Relaxed structures from a DFT study of an adatom of Ti on free-standing monolayer antimonene (buckled honeycomb)

They can include metastable forms and reference structures, such as a clean host or a free molecule. Learned potentials proposed many of the starting structures, and made any amorphous part.

A slab (Sb72Ti, charge +2), relaxed in r2SCAN+rVV10:
73
Lattice="24.4254 0 0 -12.2127 21.153 0 0 0 18" pbc="T T F"
Sb -0.262 1.176 7.02
Sb -3.957 7.044 7.708
Sb 16.271 7.035 7.702
Sb -6.05 10.56 7.799
Sb 14.229 10.612 7.831
Sb 18.324 3.412 7.866
Sb 14.236 3.469 7.901
Sb 12.175 7.047 7.901
Sb -8.114 14.101 7.865
Sb -4.037 14.137 7.934
Sb -8.194 21.126 7.944
Sb 8.049 0.005 8.043
Sb 10.171 3.525 8.016
Sb -1.96 10.601 7.988
Sb 10.147 10.605 8.036
Sb 12.194 14.177 8.04
Sb -6.13 17.643 7.962
Sb -2.015 17.628 8.071
Sb -0.036 21.109 8.086
Sb 6.107 3.6 8.206
Sb 0.026 6.977 8.241
Sb 8.112 7.068 8.17
Sb 0.062 14.109 8.171
Sb 14.106 17.716 8.223
Sb 4.098 21.073 8.224
Sb 2.069 10.543 8.27
Sb 6.108 10.613 8.28
Sb 4.087 14.107 8.341
Sb 8.14 14.202 8.267
Sb 2.085 17.622 8.293
Sb 2.157 3.763 8.377
Sb 4.072 7.029 8.399
Sb 6.173 17.674 8.564
Sb 10.176 17.958 8.696
Sb -1.734 3.044 8.795
Sb 8.309 21.111 9.005
Sb 1.615 1.033 9.209
Ti 11.26 20.821 9.189
Sb 18.337 8.123 9.34
Sb 16.293 4.752 9.42
Sb 20.292 4.762 9.392
Sb 14.293 8.226 9.414
Sb 16.316 11.702 9.444
Sb -4.097 11.744 9.513
Sb -6.121 15.256 9.547
Sb 12.265 4.717 9.559
Sb -2.158 8.237 9.59
Sb 12.258 11.75 9.581
Sb 14.335 15.211 9.622
Sb -4.12 18.789 9.641
Sb 5.983 1.16 9.691
Sb 10.116 1.187 9.66
Sb 14.203 1.229 9.676
Sb 10.253 8.245 9.656
Sb -2.079 15.265 9.683
Sb -8.124 18.842 9.653
Sb 8.237 4.694 9.764
Sb -0.044 11.741 9.78
Sb 8.239 11.778 9.815
Sb -0.055 18.813 9.785
Sb 18.157 1.374 9.868
Sb 1.978 8.215 9.945
Sb 6.18 8.257 9.917
Sb 4.069 11.731 9.942
Sb 2.004 15.271 9.92
Sb 10.281 15.276 9.856
Sb 6.119 15.216 10.026
Sb 4.009 18.848 10.022
Sb 4.251 4.701 10.078
Sb 0.143 4.782 10.096
Sb 12.447 18.649 10.358
Sb 8.05 18.69 10.481
Sb 22.191 1.276 10.98

A slab (Sb72Ti, charge +2, net moment 2 μB), relaxed in r2SCAN+rVV10:
73
Lattice="24.4254 0 0 -12.2127 21.153 0 0 0 18" pbc="T T F"
Sb -0.002 0 7.379
Sb -2.06 3.772 7.967
Sb 2.057 3.772 7.966
Sb -9.977 17.485 7.966
Sb 9.974 17.485 7.967
Sb -7.918 21.05 7.965
Sb 7.915 21.05 7.968
Sb 6.141 3.546 8.181
Sb 18.282 3.546 8.185
Sb 12.212 14.061 8.182
Sb 10.19 3.505 8.31
Sb 14.233 3.506 8.312
Sb 8.13 7.073 8.309
Sb 12.212 7.051 8.288
Sb 16.293 7.073 8.312
Sb 10.152 10.575 8.31
Sb 14.272 10.575 8.31
Sb -4.058 7.129 8.37
Sb 4.056 7.129 8.368
Sb -0.001 7.176 8.405
Sb -8.068 14.075 8.368
Sb 8.066 14.076 8.369
Sb -5.999 17.565 8.404
Sb 5.997 17.566 8.407
Sb -4.011 21.102 8.368
Sb 4.009 21.102 8.372
Sb -6.063 10.602 8.478
Sb 6.061 10.603 8.477
Sb -0.001 21.102 8.479
Sb -2.019 10.624 8.63
Sb 2.016 10.624 8.629
Sb -4.022 14.095 8.629
Sb 4.02 14.095 8.63
Sb -2.005 17.589 8.629
Sb 2.003 17.589 8.631
Sb -0.001 14.103 8.739
Sb 2.01 1.161 9.086
Sb 22.414 1.161 9.087
Sb 12.211 18.831 9.087
Sb -0.001 4.645 9.741
Sb -8.192 18.831 9.74
Sb 8.19 18.831 9.742
Sb 6.061 1.193 9.805
Sb 18.363 1.193 9.81
Sb 4.063 4.654 9.805
Sb 20.361 4.654 9.809
Sb 10.214 15.307 9.807
Sb 14.21 15.307 9.806
Sb 8.126 4.693 9.893
Sb 12.211 4.713 9.932
Sb 16.297 4.693 9.896
Sb 10.186 8.22 9.931
Sb 14.236 8.221 9.932
Sb 12.212 11.769 9.893
Sb 10.162 1.215 10.02
Sb 14.26 1.215 10.022
Sb 6.133 8.195 10.018
Sb 18.29 8.196 10.021
Sb 8.181 11.744 10.019
Sb 16.242 11.744 10.02
Sb -2.055 8.182 10.118
Sb 2.054 8.182 10.117
Sb -6.156 15.283 10.117
Sb 6.154 15.283 10.118
Sb -4.102 18.842 10.117
Sb 4.099 18.842 10.12
Sb -4.109 11.731 10.234
Sb 4.107 11.73 10.233
Sb -0.001 18.845 10.235
Sb -0.001 11.726 10.33
Sb -2.059 15.29 10.33
Sb 2.057 15.29 10.331
Ti -0.001 0 10.621

A slab (Sb72Ti, charge +2), relaxed in r2SCAN+rVV10:
73
Lattice="24.4254 0 0 -12.2127 21.153 0 0 0 18" pbc="T T F"
Sb -11.747 20.786 7.584
Sb 4.131 0.002 8.138
Sb 16.161 0.033 8.111
Sb 1.998 3.554 8.1
Sb 20.342 7.056 8.112
Sb -2.018 10.548 8.091
Sb 18.322 10.544 8.11
Sb 2.05 10.557 8.126
Sb -8.106 14.05 8.132
Sb -4.049 14.074 8.055
Sb 0.022 14.079 8.066
Sb 4.089 14.105 8.123
Sb -9.985 17.431 8.112
Sb -6.046 17.591 8.073
Sb -2.011 17.618 8.064
Sb 2.051 17.612 8.076
Sb 6.141 17.651 8.139
Sb 8.13 0.009 8.155
Sb 12.166 0.021 8.155
Sb 6.115 3.503 8.185
Sb 10.156 3.534 8.228
Sb 14.201 3.556 8.225
Sb 18.259 3.583 8.23
Sb -0.028 6.999 8.171
Sb 4.068 7.029 8.178
Sb 8.134 7.054 8.223
Sb 16.241 7.07 8.215
Sb 6.119 10.579 8.191
Sb 10.174 10.574 8.241
Sb 14.221 10.581 8.229
Sb 8.164 14.113 8.207
Sb 10.239 17.639 8.176
Sb 20.19 0.215 8.282
Sb 12.187 7.06 8.256
Sb 12.236 14.102 8.255
Sb 22.404 3.358 8.401
Ti 10.409 20.38 9.01
Sb 1.888 1.109 9.58
Sb -4.056 11.74 9.707
Sb 0 11.749 9.723
Sb -6.055 15.252 9.717
Sb -2.02 15.262 9.682
Sb 2.026 15.275 9.72
Sb -8.057 18.78 9.732
Sb -4.034 18.777 9.724
Sb 0.01 18.784 9.718
Sb 4.05 18.827 9.726
Sb 12.487 18.768 9.724
Sb 6.12 1.169 9.835
Sb 10.144 1.163 9.826
Sb 14.176 1.185 9.819
Sb 4.041 4.653 9.785
Sb 8.108 4.701 9.849
Sb 20.32 4.761 9.825
Sb -2.064 8.228 9.761
Sb 2.014 8.215 9.776
Sb 6.081 8.227 9.829
Sb 18.329 8.225 9.783
Sb 16.325 11.72 9.788
Sb 4.061 11.763 9.775
Sb 6.098 15.3 9.785
Sb 8.116 18.864 9.841
Sb 18.043 1.252 9.868
Sb 0.042 4.689 9.868
Sb 12.173 4.707 9.88
Sb 16.215 4.739 9.872
Sb 10.145 8.23 9.881
Sb 14.226 8.242 9.875
Sb 8.133 11.764 9.852
Sb 12.192 11.751 9.887
Sb 14.342 15.185 9.861
Sb 10.179 15.31 9.862
Sb 21.835 1.408 10.416

A slab (Sb72Ti, charge +2), relaxed in r2SCAN+rVV10:
73
Lattice="24.4254 0 0 -12.2127 21.153 0 0 0 18" pbc="T T F"
Sb -2.032 3.935 6.802
Sb 2.242 3.332 7.981
Sb 18.113 3.339 7.966
Sb 16.276 7.101 8.048
Sb 14.21 3.493 8.142
Sb 8.148 7.048 8.079
Sb 12.201 7.05 8.074
Sb 4.073 7.097 8.057
Sb -4.088 7.175 8.059
Sb 0.012 7.167 8.062
Sb 6.099 10.606 8.096
Sb 10.178 10.6 8.057
Sb 14.256 10.608 8.091
Sb 8.13 14.143 8.097
Sb 12.223 14.143 8.097
Sb 6.144 3.491 8.152
Sb 10.177 3.499 8.16
Sb -6.071 10.578 8.216
Sb 1.997 10.575 8.219
Sb -8.112 14.13 8.225
Sb 4.038 14.127 8.222
Sb -10.137 17.689 8.227
Sb 6.068 17.686 8.221
Sb 10.178 17.71 8.225
Sb -2.036 10.592 8.27
Sb -4.058 14.087 8.318
Sb -0.017 14.089 8.318
Sb -6.091 17.626 8.328
Sb -2.035 17.609 8.334
Sb 2.022 17.626 8.321
Sb -4.062 21.131 8.274
Sb -0.014 21.132 8.267
Sb 4.074 21.124 8.338
Sb -8.15 21.119 8.358
Sb 20.531 0.251 8.988
Sb 24.245 0.259 9
Ti 22.384 2.354 9.001
Sb -0.18 4.442 9.019
Sb 20.534 4.451 9.003
Sb 4.063 4.737 9.679
Sb 16.292 4.739 9.667
Sb 6.116 8.231 9.703
Sb 10.176 8.248 9.696
Sb 14.234 8.232 9.696
Sb 8.157 11.769 9.707
Sb 12.2 11.768 9.706
Sb 8.154 4.727 9.763
Sb 12.204 4.728 9.758
Sb -2.037 8.144 9.793
Sb 2.069 8.166 9.794
Sb 18.278 8.168 9.789
Sb 4.1 11.729 9.8
Sb 16.253 11.729 9.799
Sb 6.141 15.281 9.801
Sb 10.177 15.264 9.75
Sb 14.209 15.282 9.804
Sb 6.142 1.212 9.887
Sb 10.177 1.207 9.873
Sb 14.212 1.214 9.876
Sb -4.083 11.71 9.924
Sb 0.01 11.712 9.925
Sb -6.115 15.249 9.932
Sb 2.042 15.252 9.928
Sb -0.006 18.809 9.949
Sb 18.116 1.37 10.033
Sb -2.037 15.254 9.97
Sb 8.126 18.684 9.954
Sb 12.228 18.687 9.955
Sb -8.138 18.754 9.973
Sb -4.061 18.807 9.955
Sb 4.069 18.762 9.96
Sb 2.236 1.368 10.053
Sb 22.381 0.765 11.198

A slab (Sb72Ti, charge +2, net moment 4 μB), relaxed in r2SCAN+rVV10:
73
Lattice="24.4254 0 0 -12.2127 21.153 0 0 0 18" pbc="T T F"
Sb -2.198 4.33 7.154
Sb 2.163 3.437 7.893
Sb 4.099 7.104 8.023
Sb 0.023 7.158 8.013
Sb 6.129 3.53 8.066
Sb -4.055 7.055 8.073
Sb 8.164 7.067 8.118
Sb -6.111 10.596 8.137
Sb -2.047 10.599 8.132
Sb 2.024 10.595 8.134
Sb 6.113 10.612 8.137
Sb -8.128 21.107 8.129
Sb -4.042 21.147 8.127
Sb 12.232 0.001 8.218
Sb 18.183 3.428 8.206
Sb 10.185 3.533 8.163
Sb 12.209 7.056 8.19
Sb 16.245 7.057 8.155
Sb 10.177 10.595 8.172
Sb 14.235 10.588 8.178
Sb -8.148 14.125 8.207
Sb -4.072 14.112 8.183
Sb 0 14.11 8.193
Sb 4.069 14.129 8.206
Sb 8.147 14.136 8.21
Sb 12.216 14.124 8.221
Sb -6.11 17.619 8.179
Sb -2.027 17.627 8.187
Sb 14.233 3.526 8.254
Sb -10.17 17.631 8.267
Sb 2.034 17.64 8.26
Sb 6.057 17.658 8.272
Sb 10.153 17.662 8.294
Sb 4.097 21.135 8.36
Sb 24.322 0.156 8.471
Sb 20.464 0.166 8.785
Ti 22.388 2.353 9.004
Sb -0.114 4.543 9.216
Sb 20.452 4.555 9.519
Sb 4.04 4.727 9.621
Sb 6.114 1.184 9.72
Sb -2.022 8.198 9.71
Sb 2.076 8.203 9.721
Sb 6.098 8.221 9.726
Sb 18.301 8.226 9.743
Sb 10.158 1.177 9.801
Sb 2.166 1.282 9.783
Sb 8.113 4.707 9.751
Sb 12.17 4.711 9.844
Sb 10.155 8.231 9.799
Sb 14.236 8.236 9.819
Sb -4.083 11.737 9.792
Sb -0.013 11.728 9.794
Sb 4.062 11.732 9.791
Sb 12.201 11.746 9.826
Sb 16.279 11.734 9.807
Sb 8.13 11.752 9.806
Sb -6.103 15.275 9.831
Sb -2.045 15.272 9.826
Sb -8.112 18.809 9.843
Sb -4.078 18.81 9.793
Sb 14.213 1.179 9.906
Sb 16.257 4.751 9.857
Sb 2.019 15.254 9.856
Sb 6.104 15.268 9.864
Sb 10.177 15.265 9.877
Sb 14.243 15.265 9.878
Sb -0.034 18.8 9.86
Sb 12.183 18.816 9.929
Sb 8.104 18.702 9.986
Sb 4.029 18.761 9.963
Sb 18.179 1.274 10.097
Sb 22.553 0.37 10.846

A slab (Sb72Ti), relaxed in r2SCAN+rVV10:
73
Lattice="24.4254 0 0 -12.2127 21.153 0 0 0 18" pbc="T T F"
Sb 0.24 0.115 7.133
Sb 1.967 3.579 8.446
Sb 18.312 10.572 8.445
Sb 6.079 3.505 8.527
Sb -0.035 7.036 8.531
Sb 16.273 7.03 8.533
Sb -4.081 7.064 8.485
Sb -2.011 10.589 8.48
Sb 14.227 10.578 8.535
Sb -8.133 14.088 8.499
Sb -4.047 14.12 8.492
Sb -8.126 21.064 8.459
Sb 10.16 3.505 8.571
Sb 14.244 3.512 8.592
Sb 4.043 7.014 8.575
Sb 8.119 7.043 8.561
Sb 12.192 7.037 8.554
Sb 2.053 10.579 8.565
Sb 6.11 10.591 8.622
Sb 10.167 10.579 8.583
Sb 0.043 14.129 8.577
Sb -6.136 17.605 8.555
Sb -2.026 17.642 8.588
Sb -4.115 21.144 8.597
Sb 0.013 21.147 8.642
Sb 16.343 -0.001 8.724
Sb 18.361 3.527 8.667
Sb 4.11 14.13 8.686
Sb 12.24 14.138 8.672
Sb 8.173 14.154 8.717
Sb 2.075 17.648 8.696
Sb 22.344 3.37 8.787
Sb 14.091 17.664 8.803
Sb 6.187 17.675 8.896
Sb 10.215 17.803 9.079
Sb 8.314 21.095 9.073
Ti 11.325 20.635 9.388
Sb 1.594 0.92 9.465
Sb -2.066 8.254 10.117
Sb 18.324 8.251 10.098
Sb -4.076 11.745 10.071
Sb 16.309 11.738 10.103
Sb -6.096 15.233 10.136
Sb 6.021 1.178 10.174
Sb 10.145 1.174 10.217
Sb 4.029 4.627 10.16
Sb 0.018 4.706 10.186
Sb 8.102 4.68 10.167
Sb 12.192 4.696 10.188
Sb 16.265 4.715 10.21
Sb 20.349 4.827 10.248
Sb 1.998 8.209 10.165
Sb 6.087 8.198 10.198
Sb 10.162 8.211 10.182
Sb 14.242 8.221 10.151
Sb -0.009 11.75 10.154
Sb 4.059 11.733 10.242
Sb 12.214 11.726 10.21
Sb -2.038 15.264 10.167
Sb -8.131 18.817 10.205
Sb -4.105 18.777 10.191
Sb 14.25 1.204 10.266
Sb 8.166 11.736 10.253
Sb 14.356 15.205 10.262
Sb 2.033 15.272 10.278
Sb -0.02 18.8 10.262
Sb 18.328 1.25 10.383
Sb 6.122 15.239 10.386
Sb 10.245 15.242 10.384
Sb 4.048 18.832 10.393
Sb 8.092 18.775 10.729
Sb 22.268 1.429 10.853
Sb 12.368 18.566 10.867

A slab (Sb72Ti, net moment 2 μB), relaxed in r2SCAN+rVV10:
73
Lattice="24.4254 0 0 -12.2127 21.153 0 0 0 18" pbc="T T F"
Sb -2.077 4.215 7.069
Sb 0.046 7.097 7.924
Sb 20.291 7.088 7.936
Sb 2.156 3.404 8.012
Sb -2.037 10.587 8.019
Sb 18.207 3.419 8.076
Sb 4.085 7.083 8.083
Sb 16.264 7.082 8.112
Sb 2.047 10.575 8.103
Sb 18.299 10.574 8.113
Sb -4.078 14.104 8.114
Sb 0.006 14.106 8.115
Sb -2.034 17.635 8.149
Sb 8.144 -0.002 8.169
Sb 12.217 -0.001 8.18
Sb 6.123 3.519 8.162
Sb 10.178 3.53 8.191
Sb 14.233 3.522 8.19
Sb 8.155 7.053 8.186
Sb 12.198 7.053 8.199
Sb 6.127 10.596 8.193
Sb 10.177 10.589 8.249
Sb 14.226 10.596 8.207
Sb 4.093 14.116 8.201
Sb 16.259 14.111 8.201
Sb -6.121 17.629 8.201
Sb 2.054 17.635 8.213
Sb 8.163 14.127 8.295
Sb 12.191 14.128 8.299
Sb 6.118 17.64 8.287
Sb 14.235 17.632 8.28
Sb -8.161 21.109 8.255
Sb 4.101 21.12 8.292
Sb 10.182 17.684 8.453
Sb 20.478 0.139 8.746
Sb 24.303 0.11 8.66
Ti 22.391 2.347 9.003
Sb -0.127 4.561 9.251
Sb 20.476 4.585 9.338
Sb -2.041 8.169 9.547
Sb 4.041 4.733 9.697
Sb 16.3 4.742 9.739
Sb 2.024 8.212 9.701
Sb 18.328 8.22 9.719
Sb -4.051 11.725 9.695
Sb -0.022 11.725 9.693
Sb -2.037 15.263 9.738
Sb 6.121 1.178 9.8
Sb 10.175 1.169 9.796
Sb 14.229 1.179 9.825
Sb 8.136 4.7 9.805
Sb 12.208 4.701 9.819
Sb 6.086 8.218 9.771
Sb 10.172 8.216 9.837
Sb 14.26 8.222 9.791
Sb 4.047 11.735 9.782
Sb 16.305 11.739 9.793
Sb -6.085 15.255 9.786
Sb 2.013 15.255 9.79
Sb -4.058 18.799 9.789
Sb -0.015 18.799 9.798
Sb 2.148 1.28 9.919
Sb 8.132 11.745 9.87
Sb 12.217 11.747 9.877
Sb 6.091 15.275 9.882
Sb 14.267 15.275 9.883
Sb -8.123 18.769 9.883
Sb 4.054 18.767 9.903
Sb 18.194 1.294 9.982
Sb 10.175 15.263 9.975
Sb 8.091 18.754 10.071
Sb 12.274 18.763 10.067
Sb 22.428 0.476 10.931

A slab (Sb72Ti), relaxed in r2SCAN+rVV10:
73
Lattice="24.4254 0 0 -12.2127 21.153 0 0 0 18" pbc="T T F"
Sb -2.03 3.947 6.837
Sb 0.043 7.013 7.841
Sb 20.313 7.015 7.836
Sb 2.324 3.351 7.981
Sb 18.032 3.353 7.954
Sb 4.118 7.091 7.996
Sb 16.235 7.095 7.983
Sb -2.037 10.516 8.039
Sb 6.152 3.524 8.122
Sb 10.174 3.529 8.098
Sb 14.199 3.525 8.099
Sb 8.162 7.062 8.102
Sb 12.19 7.064 8.095
Sb 2.036 10.555 8.079
Sb 6.14 10.635 8.125
Sb 14.215 10.638 8.128
Sb 18.318 10.558 8.083
Sb -0.006 14.062 8.14
Sb -2.039 17.597 8.144
Sb -4.056 21.131 8.113
Sb -0.023 21.131 8.097
Sb 10.178 10.629 8.163
Sb -8.16 14.136 8.225
Sb -4.07 14.063 8.15
Sb 4.089 14.134 8.206
Sb -6.122 17.601 8.24
Sb 2.047 17.6 8.215
Sb 4.051 21.07 8.244
Sb 8.167 14.194 8.262
Sb 12.19 14.195 8.271
Sb 6.133 17.709 8.347
Sb -8.125 21.071 8.277
Sb -10.2 17.709 8.37
Sb 10.179 17.812 8.493
Sb -0.123 0.316 8.999
Sb 20.478 0.315 8.983
Ti 22.389 2.345 9.003
Sb -0.125 4.386 9.01
Sb 20.477 4.384 8.997
Sb -2.036 8.045 9.506
Sb 16.246 4.777 9.641
Sb 2.021 8.144 9.617
Sb 18.331 8.141 9.611
Sb 10.179 1.176 9.718
Sb 14.186 1.179 9.736
Sb 8.173 4.716 9.738
Sb 12.186 4.715 9.726
Sb 4.108 4.78 9.664
Sb 6.105 8.246 9.688
Sb 10.178 8.244 9.738
Sb 14.25 8.242 9.681
Sb -4.048 11.667 9.713
Sb -0.022 11.669 9.708
Sb 4.058 11.719 9.745
Sb 6.17 1.18 9.762
Sb 16.296 11.715 9.754
Sb 8.148 11.783 9.803
Sb 12.206 11.781 9.807
Sb -6.068 15.228 9.827
Sb -2.034 15.241 9.764
Sb 1.998 15.231 9.808
Sb -4.041 18.806 9.777
Sb -0.025 18.806 9.762
Sb 6.1 15.298 9.885
Sb 10.175 15.335 9.948
Sb 14.251 15.296 9.904
Sb 4.008 18.77 9.926
Sb 2.342 1.348 9.999
Sb 18.009 1.347 9.968
Sb -8.08 18.768 9.956
Sb 8.09 18.84 10.148
Sb 12.259 18.839 10.161
Sb 22.382 0.74 11.163

A slab (Sb72Ti), relaxed in r2SCAN+rVV10:
73
Lattice="24.4254 0 0 -12.2127 21.153 0 0 0 18" pbc="T T F"
Sb 0.251 0.123 7.136
Sb -2 10.592 8.446
Sb 18.314 10.576 8.405
Sb 1.983 3.587 8.47
Sb -0.02 7.038 8.529
Sb 16.272 7.031 8.514
Sb -4.073 7.065 8.453
Sb 14.224 10.579 8.525
Sb -8.132 14.095 8.472
Sb -4.042 14.128 8.455
Sb -6.131 17.615 8.545
Sb -8.113 21.074 8.478
Sb 8.102 0.002 8.623
Sb 6.088 3.513 8.578
Sb 10.161 3.512 8.614
Sb 14.243 3.516 8.6
Sb 4.055 7.014 8.616
Sb 8.123 7.044 8.615
Sb 12.189 7.038 8.577
Sb 2.066 10.579 8.569
Sb 10.168 10.578 8.611
Sb 0.053 14.134 8.554
Sb -2.021 17.652 8.576
Sb 12.228 0.003 8.654
Sb 16.347 0.003 8.723
Sb 18.366 3.528 8.653
Sb 6.118 10.589 8.657
Sb 4.119 14.13 8.691
Sb 12.241 14.141 8.673
Sb 8.179 14.154 8.734
Sb 2.082 17.654 8.69
Sb 22.355 3.372 8.778
Sb 14.097 17.672 8.797
Sb 6.192 17.676 8.898
Sb 10.22 17.806 9.078
Sb 8.32 21.098 9.067
Ti 11.333 20.641 9.389
Sb 1.6 0.923 9.471
Sb -4.072 11.749 10.028
Sb 14.256 8.228 10.147
Sb -2.066 8.262 10.091
Sb 18.332 8.257 10.062
Sb 16.32 11.743 10.073
Sb -0.011 11.756 10.133
Sb -6.089 15.232 10.107
Sb -2.035 15.264 10.139
Sb 6.026 1.176 10.211
Sb 10.154 1.172 10.247
Sb 4.03 4.63 10.205
Sb 0.017 4.713 10.192
Sb 8.111 4.682 10.222
Sb 12.205 4.7 10.216
Sb 16.277 4.722 10.2
Sb 20.355 4.836 10.227
Sb 1.994 8.217 10.18
Sb 6.09 8.205 10.246
Sb 10.174 8.217 10.221
Sb 12.228 11.732 10.216
Sb 14.366 15.209 10.249
Sb -8.124 18.814 10.207
Sb -4.098 18.772 10.191
Sb 14.26 1.207 10.273
Sb 4.058 11.74 10.258
Sb 8.174 11.744 10.282
Sb 2.033 15.276 10.268
Sb -0.015 18.798 10.259
Sb 18.336 1.256 10.377
Sb 6.125 15.245 10.395
Sb 10.255 15.25 10.392
Sb 4.052 18.836 10.391
Sb 8.099 18.781 10.728
Sb 22.27 1.436 10.849
Sb 12.375 18.569 10.864

A slab (Sb72Ti, charge +1, net moment 1 μB), relaxed in r2SCAN+rVV10:
73
Lattice="24.4254 0 0 -12.2127 21.153 0 0 0 18" pbc="T T F"
Sb -2.035 3.928 6.774
Sb 18.108 3.323 7.949
Sb -4.096 7.15 7.93
Sb 0.022 7.149 7.929
Sb 2.244 3.322 7.951
Sb 4.083 7.099 7.978
Sb 16.269 7.099 7.979
Sb 6.141 3.492 8.144
Sb 14.212 3.491 8.145
Sb 8.152 7.042 8.052
Sb 12.2 7.042 8.053
Sb 6.107 10.621 8.08
Sb 10.177 10.607 8.066
Sb 14.246 10.621 8.081
Sb 10.177 3.501 8.167
Sb -6.081 10.594 8.154
Sb -2.036 10.598 8.18
Sb 2.008 10.594 8.153
Sb 8.139 14.161 8.171
Sb 12.213 14.161 8.172
Sb -8.125 14.143 8.253
Sb -4.06 14.108 8.309
Sb -0.013 14.108 8.309
Sb 4.052 14.143 8.252
Sb -10.154 17.689 8.336
Sb 6.082 17.689 8.335
Sb -4.064 21.123 8.287
Sb -0.01 21.123 8.287
Sb -6.105 17.631 8.381
Sb -2.036 17.622 8.364
Sb 2.032 17.631 8.381
Sb 10.177 17.731 8.366
Sb -8.157 21.092 8.395
Sb 4.083 21.092 8.394
Sb -0.162 4.476 8.95
Sb 20.515 4.476 8.947
Sb 20.515 0.234 9.05
Ti 22.389 2.356 9.001
Sb 24.263 0.234 9.052
Sb 4.054 4.77 9.624
Sb 16.3 4.77 9.624
Sb -2.036 8.13 9.647
Sb 6.105 8.232 9.648
Sb 14.247 8.232 9.649
Sb 8.147 4.739 9.748
Sb 12.206 4.739 9.749
Sb 2.056 8.172 9.682
Sb 10.176 8.242 9.672
Sb 18.296 8.173 9.683
Sb 8.153 11.756 9.721
Sb 12.2 11.756 9.722
Sb 4.087 11.719 9.774
Sb 16.266 11.719 9.775
Sb 10.176 15.268 9.842
Sb 6.136 1.218 9.882
Sb 10.176 1.208 9.872
Sb 14.216 1.218 9.883
Sb -4.073 11.7 9.854
Sb 0.001 11.7 9.853
Sb -6.107 15.242 9.949
Sb 2.034 15.242 9.949
Sb 6.132 15.27 9.87
Sb 14.22 15.27 9.871
Sb -2.037 15.254 9.968
Sb -8.132 18.765 10.044
Sb -4.062 18.82 9.983
Sb -0.011 18.82 9.983
Sb 4.06 18.765 10.044
Sb 2.24 1.387 10.06
Sb 18.113 1.388 10.058
Sb 8.118 18.718 10.081
Sb 12.235 18.718 10.082
Sb 22.388 0.785 11.226

A slab (Sb72Ti, charge +1, net moment 1 μB), relaxed in r2SCAN+rVV10:
73
Lattice="24.4254 0 0 -12.2127 21.153 0 0 0 18" pbc="T T F"
Sb -0.061 0.974 7.084
Sb -6.095 10.583 8.044
Sb -4.034 7.039 8.05
Sb 16.267 7.03 8.084
Sb 14.218 10.597 8.138
Sb -8.136 14.122 8.12
Sb -4.031 14.119 8.147
Sb 14.237 3.494 8.245
Sb 12.176 7.045 8.235
Sb -1.976 10.579 8.163
Sb -6.107 17.621 8.212
Sb -8.132 21.087 8.186
Sb 8.088 0.008 8.324
Sb 10.171 3.522 8.323
Sb 18.355 3.476 8.258
Sb -0.007 6.973 8.299
Sb 10.149 10.594 8.317
Sb 0.061 14.117 8.333
Sb 12.202 14.163 8.31
Sb -2.006 17.64 8.3
Sb 6.111 3.566 8.407
Sb 2.137 3.671 8.385
Sb 8.116 7.054 8.412
Sb 2.064 10.54 8.392
Sb -0.006 21.133 8.374
Sb 4.079 7.018 8.502
Sb 6.117 10.602 8.475
Sb 4.096 14.102 8.518
Sb 8.149 14.187 8.5
Sb 2.088 17.634 8.493
Sb 14.113 17.723 8.463
Sb 4.113 21.11 8.482
Sb 22.59 3.025 8.599
Sb 6.175 17.663 8.753
Sb 10.2 17.914 8.895
Sb 8.307 21.083 9.086
Ti 11.282 20.812 9.253
Sb 1.671 1.002 9.367
Sb 18.33 8.214 9.657
Sb -4.083 11.731 9.715
Sb 16.31 11.742 9.706
Sb 16.288 4.741 9.798
Sb 20.323 4.808 9.807
Sb -2.099 8.227 9.782
Sb 14.278 8.237 9.756
Sb -6.097 15.234 9.778
Sb 6.008 1.16 9.938
Sb 12.243 4.714 9.889
Sb 10.219 8.24 9.943
Sb -0.037 11.736 9.914
Sb 12.248 11.753 9.866
Sb 14.33 15.24 9.88
Sb -2.06 15.256 9.875
Sb -8.098 18.809 9.895
Sb -4.099 18.774 9.891
Sb 10.14 1.18 9.957
Sb 14.232 1.226 9.978
Sb 0.046 4.672 10.019
Sb 8.187 4.686 10.016
Sb 1.954 8.18 10.014
Sb -0.035 18.798 10.017
Sb 18.227 1.33 10.132
Sb 6.132 8.237 10.094
Sb 4.046 11.714 10.094
Sb 8.211 11.771 10.051
Sb 2.008 15.262 10.085
Sb 10.276 15.273 10.099
Sb 4.153 4.679 10.158
Sb 6.108 15.214 10.222
Sb 4.024 18.839 10.221
Sb 8.069 18.705 10.636
Sb 12.435 18.692 10.565
Sb 22.23 1.389 10.916
